Relaxed structures from a DFT study of B on O's site in HfZrO4 (P-1)

They can include metastable forms and reference structures, such as a clean host or a free molecule. Learned potentials proposed many of the starting structures, and made any amorphous part.

A periodic cell (BHf12O47Zr12, net moment 1 μB), relaxed in HSE06:
72
Lattice="-6.0065 5.1987 -5.2178 -6.0416 -5.2094 -5.2139 -3.3502 0.0228 10.493" pbc="T T T"
O -8.481 -0.816 -7.023
Zr -10.239 0.153 -6.695
Hf -7.342 -2.397 -6.317
Hf -7.385 2.838 -6.315
O -9.1 1.733 -6.057
O -10.92 -1.272 -5.292
O -6.407 -3.88 -5.137
O -6.254 1.233 -5.092
O -11.392 1.282 -5.048
O -8.12 -1.713 -4.425
O -8.093 3.479 -4.406
Hf -9.805 -2.822 -4.118
Hf -4.777 2.341 -4.106
Hf -9.795 2.395 -4.105
Zr -6.903 -0.275 -3.673
Zr -12.038 -0.198 -3.65
O -8.627 0.873 -3.382
O -5.341 -1.381 -2.706
O -10.453 -1.341 -2.679
O -5.356 3.756 -2.648
O -5.766 -3.869 -2.461
O -5.832 1.297 -2.475
O -10.931 1.353 -2.433
O -7.666 -0.904 -1.768
O -2.529 -0.846 -1.81
O -7.614 4.341 -1.778
O -12.758 -0.866 -1.745
Zr -9.35 0.233 -1.49
Zr -4.244 0.221 -1.509
Zr -14.458 0.233 -1.364
Hf -6.431 -2.391 -1.053
Hf -6.453 2.806 -1.048
O -8.168 1.734 -0.756
O -3.081 1.772 -0.825
O -8.18 -3.466 -0.741
O -4.892 -1.258 -0.089
O -10.111 -1.267 -0.024
O -5.359 1.268 0.149
O -10.452 1.317 0.165
O -7.177 3.485 0.844
O -7.207 -1.71 0.863
O -12.666 -1.274 0.911
Hf -8.899 2.447 1.141
Hf -8.909 -2.844 1.168
B -13.272 0.043 1.159
Zr -0.79 -0.195 1.521
Zr -6.023 -0.203 1.557
Zr -10.974 -0.12 1.621
O -2.569 0.899 1.827
O -7.754 -4.35 1.861
O -7.74 0.907 1.881
O -4.446 -1.334 2.521
O -9.501 -1.35 2.585
O -9.566 3.882 2.552
O -10.073 -3.851 2.768
O -10.036 1.374 2.793
O -4.898 1.384 2.753
O -6.678 -0.754 3.523
Zr -3.298 0.241 3.715
Zr -8.427 0.242 3.798
Hf -5.521 2.825 4.123
Hf -5.562 -2.359 4.18
O -7.387 -3.26 4.3
O -7.25 1.802 4.535
O -3.985 -1.215 5.149
O -9.193 3.881 5.148
O -9.114 -1.26 5.186
O -4.49 1.329 5.384
O -6.272 -1.805 6.127
Hf -8.034 -2.91 6.296
Zr -5.119 -0.195 6.792
O -6.834 0.95 7.068

A periodic cell (BHf12O47Zr12, charge -1), relaxed in HSE06:
72
Lattice="-6.0065 5.1987 -5.2178 -6.0416 -5.2094 -5.2139 -3.3502 0.0228 10.493" pbc="T T T"
O -8.47 -0.792 -7.014
Zr -10.254 0.153 -6.743
Hf -7.331 -2.384 -6.317
Hf -7.378 2.838 -6.306
O -9.114 1.75 -6.077
O -10.921 -1.275 -5.292
O -6.39 -3.883 -5.142
O -6.262 1.235 -5.098
O -11.392 1.287 -5.04
O -8.113 -1.721 -4.419
O -8.082 3.473 -4.402
Hf -9.794 -2.824 -4.124
Hf -4.767 2.341 -4.105
Hf -9.781 2.392 -4.115
Zr -6.881 -0.29 -3.673
Zr -12.031 -0.197 -3.66
Zr -6.753 5.013 -3.683
O -8.623 0.867 -3.388
O -5.329 -1.381 -2.681
O -10.447 -1.345 -2.683
O -5.386 3.71 -2.622
O -5.831 1.275 -2.47
O -5.856 -3.854 -2.415
O -10.931 1.347 -2.435
O -7.667 -0.906 -1.767
O -2.517 -0.846 -1.81
O -7.619 4.339 -1.759
O -12.738 -0.86 -1.741
Zr -9.348 0.23 -1.494
Zr -4.24 0.207 -1.51
Zr -14.42 0.248 -1.354
Hf -6.437 -2.387 -1.041
Hf -6.452 2.797 -1.037
O -8.159 1.726 -0.759
O -3.078 1.778 -0.836
O -8.203 -3.447 -0.735
O -4.889 -1.253 -0.075
O -10.123 -1.249 -0.026
O -10.427 1.338 0.145
O -5.354 1.264 0.15
O -7.206 -1.708 0.886
O -7.17 3.475 0.856
O -12.673 -1.339 0.96
B -13.287 0.061 1.15
Hf -8.897 2.447 1.141
Hf -8.915 -2.836 1.184
Zr -6.02 -0.199 1.569
Zr -11.045 -0.082 1.584
O -7.759 -4.364 1.839
O -2.571 0.892 1.823
O -7.742 0.906 1.875
O -4.447 -1.345 2.525
O -9.505 -1.343 2.581
O -9.562 3.881 2.555
O -10.076 -3.849 2.765
O -10.044 1.381 2.78
O -4.896 1.389 2.754
O -6.659 -0.718 3.538
Zr -3.286 0.245 3.715
Zr -8.444 0.232 3.793
Hf -5.528 2.823 4.139
O -7.442 -3.178 4.21
Hf -5.576 -2.355 4.174
O -7.264 1.805 4.521
O -3.979 -1.205 5.15
O -9.122 -1.242 5.187
O -9.179 3.885 5.151
O -4.501 1.338 5.393
O -6.252 -1.826 6.124
Hf -7.976 -3.011 6.288
Zr -5.118 -0.198 6.789
O -6.845 0.924 7.058

A periodic cell (BHf12O47Zr12, charge -2, net moment 1 μB), relaxed in HSE06:
72
Lattice="-6.0065 5.1987 -5.2178 -6.0416 -5.2094 -5.2139 -3.3502 0.0228 10.493" pbc="T T T"
O -8.492 -0.776 -7.005
Zr -10.254 0.211 -6.769
Hf -7.363 -2.382 -6.348
Hf -7.337 2.83 -6.295
O -9.094 1.775 -6.059
O -10.941 -1.266 -5.304
O -6.433 -3.848 -5.15
O -6.255 1.266 -5.1
O -11.386 1.293 -5.04
O -8.122 -1.708 -4.418
O -8.06 3.489 -4.398
Hf -9.805 -2.813 -4.12
Hf -9.778 2.411 -4.123
Zr -12.039 -0.208 -3.661
Zr -6.917 -0.222 -3.68
O -8.636 0.884 -3.397
O -10.451 -1.344 -2.703
O -5.355 -1.347 -2.69
O -5.336 3.739 -2.655
O -5.821 1.304 -2.468
O -5.945 -3.801 -2.395
O -10.944 1.357 -2.444
O -7.665 -0.872 -1.767
O -2.504 -0.848 -1.782
O -7.596 4.345 -1.766
O -12.705 -0.843 -1.693
Zr -9.38 0.226 -1.48
Zr -4.237 0.205 -1.516
Zr -14.375 0.268 -1.299
Hf -6.476 -2.368 -1.02
Hf -6.447 2.806 -1.048
O -3.106 1.799 -0.867
O -8.177 1.735 -0.771
O -8.198 -3.457 -0.729
O -10.015 -1.261 -0.083
O -4.892 -1.247 -0.076
O -10.482 1.305 0.133
O -5.36 1.269 0.152
O -7.2 -1.73 0.906
O -7.188 3.464 0.867
O -12.196 -1.981 0.952
Hf -8.931 2.405 1.136
Hf -8.935 -2.842 1.187
B -13.341 0.368 1.315
Zr -11.202 -0.187 1.521
Zr -0.725 -0.152 1.535
Zr -6.019 -0.196 1.576
O -7.752 0.875 1.831
O -2.58 0.896 1.816
O -7.752 -4.361 1.873
O -4.439 -1.344 2.53
O -9.515 -1.378 2.587
O -9.555 3.855 2.566
O -10.088 -3.87 2.762
O -10.058 1.36 2.761
O -4.889 1.363 2.754
O -6.677 -0.727 3.521
Zr -8.493 0.233 3.742
Zr -3.289 0.231 3.713
O -7.464 -3.15 4.246
Hf -5.59 -2.357 4.178
Hf -5.534 2.791 4.196
O -7.321 1.794 4.424
O -3.983 -1.255 5.149
O -9.173 -1.203 5.175
O -9.119 3.912 5.173
O -4.442 1.244 5.364
O -6.279 -1.797 6.115
Hf -8.105 -2.794 6.311
Hf -7.999 2.381 6.366
Zr -5.104 -0.217 6.802
O -6.903 0.784 7.03

A periodic cell (BHf12O47Zr12, charge -3), relaxed in HSE06:
72
Lattice="-6.0065 5.1987 -5.2178 -6.0416 -5.2094 -5.2139 -3.3502 0.0228 10.493" pbc="T T T"
O -8.471 -0.781 -6.991
Zr -10.249 0.187 -6.886
Hf -7.34 -2.373 -6.347
Hf -7.352 2.823 -6.289
O -9.093 1.769 -6.034
O -10.954 -1.275 -5.289
O -6.412 -3.849 -5.152
O -6.236 1.292 -5.084
O -11.413 1.307 -5.03
O -8.108 -1.709 -4.41
O -8.068 3.492 -4.394
Hf -9.799 -2.799 -4.131
Hf -9.781 2.392 -4.135
Zr -12.038 -0.204 -3.675
Zr -6.896 -0.209 -3.678
O -8.626 0.884 -3.39
O -10.445 -1.341 -2.712
O -5.344 -1.349 -2.686
O -5.404 3.697 -2.614
O -5.824 1.289 -2.451
O -5.985 -3.795 -2.402
O -10.941 1.352 -2.45
O -7.656 -0.868 -1.765
O -2.509 -0.846 -1.785
O -12.689 -0.835 -1.683
O -7.616 4.342 -1.748
Zr -9.381 0.22 -1.477
Zr -4.241 0.212 -1.517
Zr -14.363 0.268 -1.292
Hf -6.472 -2.373 -1.019
Hf -6.457 2.795 -1.023
O -3.098 1.806 -0.869
O -8.186 1.725 -0.759
O -8.201 -3.45 -0.733
O -9.998 -1.268 -0.107
O -4.893 -1.242 -0.074
O -10.496 1.308 0.122
O -5.357 1.267 0.155
O -12.096 -2.084 0.95
O -7.205 -1.727 0.908
O -7.207 3.465 0.884
Hf -8.953 2.393 1.143
Hf -8.947 -2.829 1.184
B -13.368 0.353 1.357
Zr -11.298 -0.191 1.515
Zr -0.727 -0.154 1.543
Zr -6.021 -0.199 1.577
O -7.749 0.878 1.827
O -2.585 0.895 1.81
O -7.755 -4.355 1.874
O -4.444 -1.348 2.53
O -9.497 -1.376 2.59
O -9.564 3.859 2.563
O -4.888 1.364 2.744
O -10.09 -3.865 2.76
O -10.052 1.369 2.773
O -6.675 -0.718 3.521
Zr -8.501 0.246 3.743
Zr -3.286 0.228 3.71
O -7.455 -3.149 4.249
Hf -5.581 -2.354 4.174
Hf -5.514 2.783 4.181
O -7.321 1.821 4.409
O -3.979 -1.265 5.146
O -9.179 -1.176 5.166
O -9.13 3.918 5.168
O -4.423 1.218 5.346
O -6.278 -1.768 6.099
Hf -8.077 -2.804 6.321
Hf -7.956 2.447 6.361
Zr -5.107 -0.211 6.801
O -6.912 0.794 7.03

A periodic cell (BHf12O47Zr12, charge +5), relaxed in DD-RSH-CAM:
72
Lattice="-6.0065 5.1987 -5.2178 -6.0416 -5.2094 -5.2139 -3.3502 0.0228 10.493" pbc="T T T"
O -8.613 -1.08 -7.286
Zr -10.282 0.071 -6.741
Hf -7.371 -2.455 -6.282
Hf -7.426 2.793 -6.309
O -9.053 1.584 -6.098
O -10.96 -1.294 -5.348
O -6.229 -3.963 -5.135
O -11.358 1.234 -5.135
O -6.266 1.189 -5.107
O -8.208 -1.658 -4.52
O -8.131 3.469 -4.46
Hf -9.82 2.396 -4.151
Hf -9.834 -2.855 -4.125
Hf -4.901 2.278 -4.081
Zr -6.989 -0.288 -3.672
Zr -11.989 -0.098 -3.744
O -8.646 0.887 -3.343
O -5.415 -1.369 -2.703
O -5.353 3.787 -2.725
O -10.64 -1.318 -2.647
O -5.648 -3.916 -2.525
O -5.886 1.292 -2.463
O -10.947 1.39 -2.546
O -2.571 -0.927 -1.862
O -7.781 -1 -1.823
O -7.635 4.257 -1.8
Zr -9.399 0.192 -1.56
Zr -4.245 0.2 -1.497
Zr -14.645 0.14 -1.429
Hf -6.475 -2.417 -1.065
Hf -6.497 2.752 -1.045
O -12.633 -0.615 -0.853
O -8.128 -3.584 -0.652
O -3.024 1.634 -0.722
O -8.314 1.69 -0.649
O -4.924 -1.301 -0.117
B -12.399 0.62 -0.093
O -10.93 1.042 -0.035
O -10.16 -1.398 0.135
O -5.375 1.257 0.137
O -7.211 -1.744 0.841
O -7.129 3.474 0.949
Hf -8.879 -2.886 1.175
Hf -8.792 2.493 1.195
O -12.816 0.572 1.31
Zr -6.033 -0.224 1.527
Zr -0.91 -0.243 1.532
Zr -10.866 -0.194 1.755
O -7.707 0.911 1.948
O -2.517 0.954 1.901
O -7.722 -4.44 1.993
O -4.436 -1.316 2.498
O -9.572 3.882 2.597
O -9.45 -1.361 2.679
O -10.013 1.348 2.734
O -4.854 1.349 2.741
O -10.073 -3.867 2.768
O -6.71 -0.83 3.488
Zr -3.281 0.203 3.726
Zr -8.371 0.224 3.814
Hf -5.487 -2.282 4.107
Hf -5.453 2.697 4.156
O -7.177 -3.55 4.488
O -7.235 1.88 4.599
O -9.136 -1.321 5.215
O -3.987 -1.32 5.175
O -9.192 3.888 5.188
O -4.473 1.251 5.355
O -6.335 -1.729 6.052
Hf -8.083 -2.726 6.369
Zr -5.198 -0.207 6.787
O -6.857 0.992 7.109

A periodic cell (BHf12O47Zr12, charge +4, net moment 1 μB), relaxed in DD-RSH-CAM:
72
Lattice="-6.0065 5.1987 -5.2178 -6.0416 -5.2094 -5.2139 -3.3502 0.0228 10.493" pbc="T T T"
O -8.589 -0.98 -7.154
Zr -10.295 0.08 -6.701
Hf -7.388 -2.446 -6.271
Hf -7.404 2.764 -6.299
O -9.075 1.622 -6.078
O -10.967 -1.298 -5.318
O -6.24 -3.959 -5.127
O -11.369 1.223 -5.114
O -6.241 1.211 -5.109
O -8.179 -1.69 -4.461
O -8.116 3.46 -4.442
Hf -9.84 -2.854 -4.094
Hf -4.782 2.318 -4.099
Hf -9.814 2.391 -4.145
Zr -6.963 -0.259 -3.674
Zr -12.001 -0.116 -3.711
O -8.642 0.875 -3.358
O -5.397 -1.365 -2.708
O -5.33 3.804 -2.711
O -10.63 -1.322 -2.639
O -5.648 -3.903 -2.517
O -5.851 1.31 -2.456
O -10.941 1.394 -2.543
O -7.736 -0.964 -1.806
O -2.548 -0.927 -1.838
O -7.625 4.261 -1.789
Zr -9.398 0.174 -1.548
Zr -4.237 0.193 -1.495
Zr -14.664 0.145 -1.436
Hf -6.468 -2.41 -1.064
O -12.631 -0.562 -0.965
Hf -6.491 2.748 -1.042
O -8.126 -3.567 -0.675
O -8.319 1.699 -0.664
O -3.046 1.661 -0.732
O -4.915 -1.299 -0.113
B -12.418 0.642 -0.137
O -10.948 1.045 -0.046
O -10.04 -1.341 0.054
O -5.377 1.255 0.155
O -7.187 -1.766 0.854
O -7.146 3.458 0.962
Hf -8.879 -2.884 1.17
Hf -8.814 2.461 1.194
O -12.856 0.573 1.257
Zr -0.898 -0.257 1.539
Zr -6.034 -0.221 1.541
Zr -10.941 -0.294 1.688
O -7.732 0.877 1.91
O -2.529 0.93 1.892
O -7.744 -4.44 1.97
O -4.434 -1.312 2.505
O -9.493 -1.4 2.648
O -9.563 3.86 2.601
O -10.053 1.313 2.713
O -10.087 -3.883 2.782
O -4.861 1.351 2.774
O -6.731 -0.836 3.485
Zr -3.288 0.215 3.731
Zr -8.419 0.227 3.79
Hf -5.493 -2.274 4.101
Hf -5.484 2.73 4.233
O -7.198 -3.52 4.46
O -7.275 1.847 4.509
O -9.14 -1.313 5.204
O -3.992 -1.319 5.175
O -9.178 3.901 5.189
O -4.452 1.251 5.375
O -6.328 -1.749 6.059
Hf -8.086 -2.729 6.363
Zr -5.188 -0.225 6.796
O -6.865 0.913 7.093

A periodic cell (BHf12O47Zr12, charge +3), relaxed in DD-RSH-CAM:
72
Lattice="-6.0065 5.1987 -5.2178 -6.0416 -5.2094 -5.2139 -3.3502 0.0228 10.493" pbc="T T T"
O -8.555 -0.866 -7.077
Zr -10.282 0.119 -6.759
O -9.114 1.922 -6.71
Hf -7.408 -2.408 -6.301
Hf -7.269 2.933 -6.279
O -10.969 -1.278 -5.324
O -6.28 1.265 -5.192
O -6.317 -3.941 -5.116
O -11.221 1.281 -5.124
O -8.127 3.419 -4.458
O -8.121 -1.717 -4.442
Hf -9.84 -2.81 -4.12
Hf -4.855 -2.793 -4.107
Hf -9.878 2.471 -4.031
Zr -12.059 -0.232 -3.681
Zr -6.962 -0.194 -3.688
O -8.67 0.894 -3.466
O -10.499 -1.345 -2.724
O -5.388 -1.338 -2.687
O -5.33 3.88 -2.713
O -5.756 -3.899 -2.551
O -10.943 1.363 -2.474
O -5.798 1.355 -2.512
O -12.768 -0.872 -1.779
O -7.672 -0.899 -1.818
O -7.692 4.277 -1.837
O -2.387 -0.664 -1.672
Zr -14.454 0.238 -1.452
Zr -9.364 0.179 -1.524
Zr -4.227 0.211 -1.501
Hf -6.447 -2.374 -1.056
Hf -6.476 2.803 -1.081
O -8.187 1.709 -0.773
O -3.117 1.796 -0.829
O -8.113 -3.54 -0.729
O -10.019 -1.327 -0.108
O -4.89 -1.256 -0.076
O -10.476 1.192 0.074
O -5.394 1.262 0.158
O -12.379 -1.718 0.846
O -7.196 -1.683 0.82
O -7.252 3.517 0.791
Hf -8.895 -2.824 1.111
Hf -8.942 2.415 1.062
Zr -11.095 -0.331 1.506
Zr -0.943 -0.231 1.53
Zr -6.059 -0.17 1.568
O -2.626 0.892 1.847
O -7.684 -4.249 1.926
O -7.874 0.878 1.933
B -11.988 1.819 2.399
O -4.516 -1.334 2.546
O -9.578 -1.32 2.562
O -10.484 1.516 2.568
O -9.496 3.88 2.59
O -10.039 -3.844 2.753
O -4.932 1.338 2.773
O -6.755 -0.901 3.61
Zr -3.35 0.234 3.745
Zr -8.404 0.165 3.805
Hf -5.557 -2.508 4.179
Hf -5.577 2.807 4.157
O -7.294 1.735 4.481
O -7.276 -3.484 4.632
O -9.132 -1.284 5.211
O -4.163 -1.299 5.201
O -9.104 3.974 5.21
O -4.419 1.262 5.384
Hf -8.037 2.38 6.354
O -6.187 -2.202 6.7
Zr -5.085 -0.149 6.885
O -6.878 0.778 7.017

A periodic cell (BHf12O47Zr12, charge +2, net moment 1 μB), relaxed in DD-RSH-CAM:
72
Lattice="-6.0065 5.1987 -5.2178 -6.0416 -5.2094 -5.2139 -3.3502 0.0228 10.493" pbc="T T T"
O -11.049 -1.083 -8.213
O -8.492 -0.837 -7.017
Zr -10.223 0.217 -6.594
Hf -7.368 -2.406 -6.309
Hf -7.387 2.852 -6.33
O -9.067 1.734 -6.019
O -10.963 -1.283 -5.341
O -6.352 -3.89 -5.122
O -6.238 1.224 -5.102
O -11.359 1.285 -5.024
O -8.141 -1.685 -4.435
O -8.105 3.517 -4.436
Hf -9.821 -2.817 -4.11
Hf -9.807 2.424 -4.085
Zr -6.968 -0.238 -3.683
Zr -12.066 -0.196 -3.641
O -8.63 0.921 -3.345
O -10.485 -1.335 -2.696
O -5.384 -1.276 -2.724
O -5.664 -3.796 -2.465
O -5.786 1.499 -2.478
O -10.932 1.353 -2.415
O -7.486 4.31 -1.852
O -12.797 -0.905 -1.781
O -7.691 -0.898 -1.794
O -2.545 -0.843 -1.817
Zr -9.38 0.218 -1.481
Zr -4.237 0.247 -1.514
Zr -14.479 0.23 -1.43
Hf -6.446 -2.361 -1.057
Hf -6.533 2.76 -0.952
O -3.059 1.741 -0.775
O -8.142 -3.518 -0.73
O -8.194 1.698 -0.695
O -4.907 -1.252 -0.1
O -10.114 -1.286 -0.031
O -10.49 1.279 0.203
O -5.364 1.271 0.167
O -7.226 -1.689 0.822
O -12.594 -1.339 0.845
O -7.234 3.506 0.852
Hf -8.907 -2.84 1.135
Hf -8.94 2.422 1.173
B -13.449 -0.322 1.412
Zr -0.904 -0.177 1.463
Zr -10.983 -0.17 1.636
Zr -6.034 -0.218 1.567
O -7.738 -4.303 1.898
O -7.729 0.919 1.916
O -2.565 0.922 1.857
O -4.443 -1.322 2.525
O -9.604 3.882 2.535
O -9.538 -1.335 2.56
O -10.058 -3.847 2.769
O -10.053 1.356 2.787
O -4.867 1.368 2.775
O -6.734 -0.85 3.489
Zr -3.289 0.225 3.732
Zr -8.428 0.223 3.779
Hf -5.529 2.821 4.111
Hf -5.575 -2.382 4.2
O -7.324 -3.414 4.462
O -7.23 1.748 4.533
O -4.005 -1.245 5.137
O -9.194 3.908 5.104
O -9.134 -1.29 5.179
O -4.457 1.305 5.373
O -6.296 -1.806 6.147
Hf -8.089 -2.789 6.325
Hf -8.095 2.324 6.317
Zr -5.137 -0.19 6.786
O -6.834 0.953 7.082

A periodic cell (BHf12O47Zr12, charge +1), relaxed in DD-RSH-CAM:
72
Lattice="-6.0065 5.1987 -5.2178 -6.0416 -5.2094 -5.2139 -3.3502 0.0228 10.493" pbc="T T T"
O -11.044 -1.092 -8.184
O -8.498 -0.833 -7.017
Zr -10.215 0.206 -6.604
Hf -7.363 -2.399 -6.325
Hf -7.403 2.848 -6.333
O -9.068 1.726 -6
O -10.973 -1.289 -5.334
O -6.424 -3.842 -5.147
O -6.23 1.217 -5.09
O -11.359 1.288 -5.013
O -8.156 -1.668 -4.444
O -8.099 3.525 -4.438
Hf -9.809 -2.826 -4.112
Hf -9.784 2.424 -4.083
Zr -6.946 -0.258 -3.689
Zr -12.071 -0.194 -3.637
O -8.615 0.92 -3.334
O -10.484 -1.336 -2.696
O -5.386 -1.301 -2.717
O -5.691 -3.825 -2.453
O -5.779 1.494 -2.471
O -10.921 1.352 -2.408
O -7.487 4.304 -1.854
O -12.794 -0.911 -1.78
O -7.691 -0.912 -1.794
O -2.554 -0.846 -1.826
Zr -9.374 0.213 -1.479
Zr -4.24 0.246 -1.517
Zr -14.468 0.219 -1.368
Hf -6.435 -2.368 -1.053
Hf -6.532 2.769 -0.954
O -3.075 1.751 -0.786
O -8.134 -3.524 -0.717
O -8.191 1.689 -0.687
O -4.906 -1.252 -0.098
O -10.117 -1.288 -0.034
O -10.493 1.282 0.205
O -5.365 1.265 0.173
O -7.228 -1.687 0.827
O -12.616 -1.295 0.818
O -7.24 3.507 0.855
Hf -8.907 -2.85 1.149
Hf -8.944 2.417 1.178
B -13.539 -0.221 1.351
Zr -0.814 -0.161 1.451
Zr -11.03 -0.165 1.635
Zr -6.036 -0.217 1.569
O -7.732 -4.303 1.915
O -7.728 0.924 1.921
O -2.545 0.933 1.86
O -4.443 -1.322 2.524
O -9.611 3.878 2.534
O -9.55 -1.335 2.553
O -10.054 -3.853 2.769
O -10.051 1.353 2.796
O -4.859 1.367 2.774
O -6.73 -0.837 3.488
Zr -3.264 0.226 3.713
Zr -8.438 0.22 3.792
Hf -5.525 2.822 4.117
Hf -5.568 -2.369 4.2
O -7.323 -3.383 4.425
O -7.225 1.746 4.539
O -3.99 -1.242 5.132
O -9.209 3.863 5.092
O -9.139 -1.285 5.168
O -4.455 1.307 5.376
O -6.285 -1.804 6.134
Hf -8.062 -2.894 6.317
Hf -8.086 2.346 6.32
Zr -5.135 -0.194 6.781
O -6.828 0.961 7.084

A periodic cell (BHf12O47Zr12, net moment 1 μB), relaxed in DD-RSH-CAM:
72
Lattice="-6.0065 5.1987 -5.2178 -6.0416 -5.2094 -5.2139 -3.3502 0.0228 10.493" pbc="T T T"
O -8.488 -0.845 -7.045
Zr -10.227 0.149 -6.698
Hf -7.345 -2.4 -6.314
Hf -7.388 2.837 -6.312
O -9.085 1.711 -6.037
O -10.93 -1.275 -5.302
O -6.402 -3.872 -5.135
O -6.236 1.238 -5.081
O -11.379 1.284 -5.035
O -8.133 -1.692 -4.443
O -8.105 3.501 -4.427
Hf -9.798 -2.822 -4.118
Hf -4.767 2.344 -4.102
Hf -9.791 2.399 -4.107
Zr -6.911 -0.272 -3.674
Zr -12.046 -0.197 -3.65
O -8.613 0.897 -3.359
O -5.363 -1.378 -2.712
O -10.47 -1.338 -2.687
O -5.377 3.75 -2.654
O -5.815 1.291 -2.466
O -5.757 -3.868 -2.447
O -10.915 1.353 -2.424
O -12.772 -0.888 -1.763
O -7.684 -0.925 -1.793
O -2.541 -0.87 -1.833
O -7.631 4.318 -1.802
Zr -9.343 0.236 -1.491
Zr -4.235 0.22 -1.506
Zr -14.452 0.235 -1.363
Hf -6.439 -2.393 -1.053
Hf -6.458 2.808 -1.049
O -3.068 1.748 -0.8
O -8.167 -3.491 -0.72
O -8.152 1.711 -0.734
O -4.906 -1.26 -0.099
O -10.123 -1.265 -0.028
O -10.436 1.319 0.175
O -5.348 1.271 0.159
O -7.221 -1.688 0.841
O -7.191 3.51 0.821
O -12.669 -1.262 0.903
Hf -8.892 2.45 1.14
Hf -8.901 -2.848 1.167
B -13.28 0.038 1.166
Zr -0.793 -0.192 1.52
Zr -6.029 -0.203 1.556
Zr -10.971 -0.124 1.618
O -2.554 0.92 1.849
O -7.741 -4.332 1.883
O -7.725 0.933 1.905
O -4.461 -1.331 2.511
O -9.586 3.879 2.543
O -9.507 -1.349 2.58
O -10.055 -3.857 2.775
O -10.023 1.363 2.797
O -4.881 1.385 2.763
O -6.694 -0.771 3.498
Zr -3.289 0.239 3.716
Zr -8.416 0.246 3.804
Hf -5.522 2.824 4.122
Hf -5.568 -2.352 4.18
O -7.382 -3.27 4.311
O -7.236 1.791 4.556
O -3.996 -1.217 5.141
O -9.2 3.886 5.143
O -9.132 -1.256 5.178
O -4.475 1.331 5.392
O -6.286 -1.778 6.102
Hf -8.038 -2.907 6.291
Zr -5.13 -0.192 6.789
O -6.825 0.968 7.094

A periodic cell (BHf12O47Zr12, charge -1), relaxed in DD-RSH-CAM:
72
Lattice="-6.0065 5.1987 -5.2178 -6.0416 -5.2094 -5.2139 -3.3502 0.0228 10.493" pbc="T T T"
O -8.475 -0.817 -7.032
Zr -10.244 0.148 -6.744
Hf -7.331 -2.387 -6.315
Hf -7.379 2.839 -6.304
O -9.1 1.73 -6.058
O -10.933 -1.279 -5.301
O -6.385 -3.876 -5.137
O -6.246 1.24 -5.087
O -11.383 1.29 -5.027
O -8.124 -1.702 -4.435
O -8.096 3.494 -4.423
Hf -9.79 -2.823 -4.122
Hf -4.76 2.344 -4.099
Hf -9.779 2.394 -4.116
Zr -6.888 -0.286 -3.673
Zr -12.036 -0.198 -3.66
Zr -6.756 5.014 -3.683
O -8.61 0.89 -3.367
O -5.348 -1.377 -2.688
O -10.463 -1.342 -2.69
O -5.404 3.707 -2.628
O -5.814 1.27 -2.462
O -5.846 -3.858 -2.403
O -10.917 1.345 -2.426
O -12.753 -0.88 -1.758
O -7.684 -0.926 -1.79
O -2.532 -0.867 -1.83
O -7.635 4.319 -1.782
Zr -9.343 0.234 -1.495
Zr -4.235 0.207 -1.507
Zr -14.415 0.251 -1.353
Hf -6.442 -2.387 -1.042
Hf -6.455 2.797 -1.041
O -3.065 1.755 -0.811
O -8.19 -3.47 -0.715
O -8.144 1.704 -0.738
O -4.902 -1.255 -0.085
O -10.134 -1.248 -0.034
O -10.414 1.34 0.155
O -5.343 1.268 0.16
O -7.185 3.5 0.831
O -7.22 -1.687 0.864
O -12.671 -1.336 0.952
Hf -8.893 2.447 1.141
Hf -8.909 -2.839 1.186
B -13.288 0.051 1.152
Zr -6.026 -0.199 1.565
Zr -11.037 -0.089 1.584
O -2.557 0.912 1.844
O -7.745 -4.349 1.86
O -7.727 0.932 1.897
O -4.462 -1.341 2.514
O -9.58 3.878 2.546
O -9.507 -1.345 2.577
O -10.06 -3.855 2.773
O -10.034 1.373 2.785
O -4.881 1.388 2.765
O -6.676 -0.734 3.512
Zr -3.28 0.245 3.716
Zr -8.439 0.237 3.794
Hf -5.529 2.822 4.137
O -7.439 -3.182 4.219
Hf -5.578 -2.35 4.172
O -7.25 1.791 4.543
O -3.99 -1.205 5.141
O -9.186 3.889 5.147
O -9.139 -1.235 5.178
O -4.488 1.34 5.402
O -6.264 -1.8 6.1
Hf -7.979 -3.006 6.282
Zr -5.123 -0.197 6.789
O -6.834 0.94 7.083
